Relaxed structures: IrSi on In2AsP(110)

The contact is strained to fit the semiconductor's face, in one or more orientations, and the learned potential PET-MAD chose the terminations. DFT then relaxed each cell, with the semiconductor's middle held.

A periodic cell with two interfaces (As25In53Ir50P29Si40), relaxed in r2SCAN:
197
Lattice="0 6.001 0 -16.9916 0 0 5.6528 1.0526 40.3607" pbc="T T T"
In -12.744 0.047 1.062
In -8.496 0.047 1.062
In -4.248 0.047 1.062
In 0 0.047 1.062
P -14.868 1.5 1.062
P -10.62 1.5 1.062
P -6.372 1.5 1.062
P -2.124 1.5 1.062
In -14.868 2.953 3.186
In -10.62 2.953 3.186
In -6.372 2.953 3.186
In -2.124 2.953 3.186
As -12.744 4.501 3.186
As -8.496 4.501 3.186
As -4.248 4.501 3.186
As 0 4.501 3.186
P -14.868 1.5 5.309
P -10.62 1.5 5.309
P -6.372 1.5 5.309
P -2.124 1.5 5.309
In -12.744 6.048 5.309
In -8.496 6.048 5.309
In -4.248 6.048 5.309
In 0 6.048 5.309
In -14.871 2.953 7.41
In -10.605 2.982 7.403
In -2.14 2.96 7.424
As -12.749 4.484 7.412
As -0.001 4.479 7.415
In -6.358 2.92 7.471
As -8.466 4.51 7.456
As -4.262 4.516 7.472
P -2.07 1.445 9.504
P -14.868 1.488 9.513
P -10.671 1.472 9.476
In -12.786 6.036 9.511
In 0.048 6.016 9.527
In -4.203 6.042 9.634
In -8.527 6.094 9.568
P -6.359 1.506 9.659
In -10.772 2.928 11.538
In -14.85 2.88 11.649
In -1.948 2.868 11.593
As -8.67 4.517 11.648
In -6.38 3.163 11.661
As -12.818 4.549 11.661
As -4.061 4.454 11.73
As 0.088 4.516 11.672
P -11.091 2.155 14.021
P -1.566 2.05 14.06
In -9.463 5.222 14.081
P -14.807 2.038 14.159
P -6.523 2.714 14.208
In -13.006 5.116 14.235
In -3.317 5.114 14.217
In 0.313 5.108 14.23
As -6.416 5.301 14.46
Ir -12.89 1.543 15.407
Ir 0.303 1.518 15.433
Ir -9.799 1.292 15.745
Ir -3.067 1.351 15.682
Ir -1.497 3.696 15.717
Ir -11.119 3.768 15.71
Ir 2.161 3.757 15.694
Ir -7.928 3.718 15.829
Ir -5.091 3.684 15.819
Ir -6.509 1.22 15.887
Si 2.142 6.089 16.465
Si -1.364 5.994 16.589
Si -11.441 5.947 16.678
Si -4.723 5.956 16.765
Si -8.179 5.913 16.852
Si -13.081 3.081 17.336
Si 0.367 3.12 17.327
Si -3.11 3.018 17.437
Si -9.727 2.943 17.53
Si -6.455 2.982 17.757
Ir -13.181 0.822 18.242
Ir 0.433 0.844 18.222
Ir 2.142 4.432 18.341
Ir -3.049 0.795 18.425
Ir -1.356 4.399 18.396
Ir -9.789 0.766 18.541
Ir -4.695 4.347 18.546
Ir -11.436 4.364 18.475
Ir -6.452 0.737 18.588
Ir -8.184 4.323 18.627
Si -1.28 2.143 19.326
Si 2.128 2.218 19.252
Si -11.521 2.137 19.428
Si -4.718 2.103 19.531
Si -8.146 2.094 19.621
Si 0.466 5.171 20.035
Si -13.196 5.185 20.089
Si -2.972 5.138 20.24
Si -9.87 5.137 20.367
Si -6.451 5.126 20.384
Ir 0.549 1.37 21.03
Ir -13.278 1.357 21.08
Ir -2.949 1.395 21.138
Ir -1.167 3.797 21.124
Ir 2.145 3.791 21.146
Ir -9.901 1.354 21.303
Ir -6.429 1.376 21.317
Ir -11.639 3.771 21.251
Ir -4.676 3.81 21.265
Ir -8.185 3.788 21.356
Si -1.199 6.044 22.031
Si 2.102 5.936 22.151
Si -11.605 5.982 22.246
Si -4.667 6.055 22.18
Si -8.148 6.034 22.289
Si 0.477 2.976 22.85
Si -2.928 3.104 22.902
Si -13.255 2.926 22.98
Si -6.42 3.064 23.048
Si -9.887 3.012 23.084
Ir -2.93 0.847 23.814
Ir -13.297 0.71 23.895
Ir 0.449 0.796 23.856
Ir -1.144 4.414 23.879
Ir -9.862 0.767 24.033
Ir -6.393 0.828 24.042
Ir 2.073 4.319 24.008
Ir -4.665 4.425 23.999
Ir -11.642 4.3 24.058
Ir -8.164 4.375 24.092
Si -4.622 2.191 24.846
Si -1.248 2.207 24.787
Si -8.118 2.121 25.005
Si 2.025 2.121 24.993
Si -11.569 2.052 25.062
Si -2.822 5.239 25.495
Si -6.393 5.113 25.723
Si 0.359 5.243 25.713
Si -9.802 5.199 25.836
Si -13.279 4.997 25.918
Ir -2.876 1.428 26.547
Ir 3.646 1.3 26.562
Ir 0.146 1.41 26.654
Ir -1.394 3.789 26.718
Ir -9.715 1.431 26.751
Ir -6.237 1.401 26.75
Ir -11.369 3.74 26.794
Ir 1.768 3.713 26.786
Ir -8.04 3.753 26.849
Ir -4.42 3.865 26.783
P -4.548 6.082 27.331
P -6.191 3.183 28.2
In 1.912 6.029 28.225
In -11.543 6.061 28.212
P -2.894 2.944 28.323
P 0.188 3.037 28.35
In -7.948 6.077 28.287
P -9.744 3.095 28.365
In -1.541 5.992 28.364
In 3.703 2.953 28.631
In -5.157 3.995 30.612
As -2.77 5.39 30.683
As -11.392 5.643 30.834
As -7.281 5.578 30.792
As 1.423 5.599 30.813
In -0.58 3.865 30.862
In -9.379 3.956 30.873
In 3.533 4.049 31.1
In -2.867 1.021 32.8
P -4.965 2.567 32.824
In -7.09 1.117 32.911
In 1.398 1.1 32.945
In -11.319 1.123 32.962
P -9.218 2.536 32.973
P -0.735 2.472 32.974
P 3.526 2.493 33.062
In -9.215 4.005 35.052
In -4.967 4.005 35.052
In -0.719 4.005 35.052
In 3.529 4.005 35.052
As -11.339 5.554 35.052
As -7.091 5.554 35.052
As -2.843 5.554 35.052
As 1.405 5.554 35.052
In -11.339 1.1 37.175
In -7.091 1.1 37.175
In -2.843 1.1 37.175
In 1.405 1.1 37.175
P -9.215 2.553 37.175
P -4.967 2.553 37.175
P -0.719 2.553 37.175
P 3.529 2.553 37.175
In -9.215 4.005 39.299
In -4.967 4.005 39.299
In -0.719 4.005 39.299
In 3.529 4.005 39.299
As -11.339 5.554 39.299
As -7.091 5.554 39.299
As -2.843 5.554 39.299
As 1.405 5.554 39.299

A periodic cell with two interfaces (As18In38Ir31P20Si32), relaxed in r2SCAN:
139
Lattice="0 6.001 0 -12.7437 0 0 2.4867 2.9158 38.533" pbc="T T T"
P -10.62 1.5 1.062
P -6.372 1.5 1.062
P -2.124 1.5 1.062
In -8.496 6.048 1.062
In -4.248 6.048 1.062
In 0 6.048 1.062
In -10.62 2.953 3.185
In -6.372 2.953 3.185
In -2.124 2.953 3.185
As -8.496 4.501 3.185
As -4.248 4.501 3.185
As 0 4.501 3.185
P -10.62 1.5 5.309
P -6.372 1.5 5.309
P -2.124 1.5 5.309
In -8.496 6.048 5.309
In -4.248 6.048 5.309
In 0 6.048 5.309
In -2.12 2.94 7.439
In -10.626 2.977 7.395
In -6.355 2.975 7.431
As -8.492 4.512 7.444
As -4.226 4.511 7.436
As -0.01 4.513 7.466
P -10.626 1.509 9.485
P -6.325 1.51 9.549
In -8.448 6.115 9.542
P -2.123 1.507 9.582
In -4.248 6.008 9.6
In -0.007 6.071 9.601
In -10.615 3.152 11.432
As -8.392 4.485 11.597
In -2.048 3.016 11.674
As -4.298 4.362 11.664
In -6.434 2.736 11.811
As 0.017 4.681 11.863
P -10.177 1.687 13.438
P -2.279 1.537 13.784
In -4.251 5.802 13.839
P -6.486 1.097 13.851
In -8.733 5.641 13.941
In 0.569 6.184 14.094
Si -9.396 2.841 15.21
Si -2.861 3.004 15.312
Si 0.226 3.658 15.798
Ir -0.903 1.668 15.913
Si -6.269 3.8 15.864
Ir -10.492 4.791 15.938
Ir -7.278 1.767 15.983
Ir -4.139 4.668 16.226
Si -5.018 6.903 16.703
Si -11.396 6.97 16.736
Si -2.369 6.064 17.028
Si -8.817 6.046 17.132
Ir -3.286 2.242 17.538
Ir -9.606 2.305 17.538
Ir -0.058 5.23 17.527
Ir -6.513 5.298 17.605
Si -0.904 2.945 18.08
Si -7.296 3.013 18.187
Si -11.113 3.907 18.576
Si -4.768 3.898 18.615
Ir -2.424 4.639 18.93
Ir 0.848 1.648 19.088
Ir -5.577 1.677 19.1
Ir -8.776 4.678 19.065
Si -3.197 6.869 19.546
Si -9.573 6.91 19.612
Si -0.704 5.985 19.958
Si -7.063 6.009 20.089
Ir -1.495 2.228 20.472
Ir -11.068 5.248 20.527
Ir -7.868 2.252 20.582
Ir -4.672 5.263 20.562
Si 0.895 3.019 21.046
Si -5.481 3.018 21.086
Si -9.371 3.91 21.519
Si -2.958 3.877 21.451
Ir -0.632 4.672 21.95
Ir -3.734 1.675 22.08
Ir -6.99 4.675 22.088
Ir -10.141 7.668 22.07
Si -1.424 6.877 22.437
Si -7.844 6.872 22.534
Si 1.052 6.031 22.948
Si -5.293 6.067 22.944
Ir -6.116 2.257 23.441
Ir 0.266 2.283 23.413
Ir -2.96 5.246 23.474
Ir -9.4 5.254 23.519
Si -10.218 3.084 24.037
Si -3.857 3.068 24.013
Si -1.217 3.942 24.337
Si -7.707 3.846 24.414
Ir -2.044 7.685 24.727
Ir -8.495 7.669 24.814
Ir -5.458 4.635 24.875
Ir 0.982 4.737 25.074
Si -6.183 6.851 25.418
Si 0.233 6.987 25.384
Si -3.572 6.089 25.662
Si -9.984 6.122 25.893
Ir -4.456 2.181 26.345
Ir -7.85 5.352 26.263
Ir -10.848 2.325 26.431
P -4.217 4.421 26.984
In -1.871 2.696 27.198
In -8.044 2.904 27.225
P 0.35 3.959 27.164
As -5.957 7.748 28.617
In -8.074 5.829 28.837
As -10.293 7.465 28.77
In 0.47 5.697 29.09
In -4.112 5.884 29.084
As -1.765 7.117 29.23
In -10.253 2.92 31.03
In -6.029 2.96 31.029
P -8.143 4.46 31.041
In -1.778 2.938 31.114
P 0.371 4.325 31.212
P -3.917 4.387 31.153
In -8.133 5.869 33.224
In -3.885 5.869 33.224
In 0.363 5.869 33.224
As -10.257 7.417 33.224
As -6.009 7.417 33.224
As -1.761 7.417 33.224
In -10.257 2.963 35.348
In -6.009 2.963 35.348
In -1.761 2.963 35.348
P -8.133 4.416 35.348
P -3.885 4.416 35.348
P 0.363 4.416 35.348
In -8.133 5.869 37.471
In -3.885 5.869 37.471
In 0.363 5.869 37.471
As -10.257 7.417 37.471
As -6.009 7.417 37.471
As -1.761 7.417 37.471
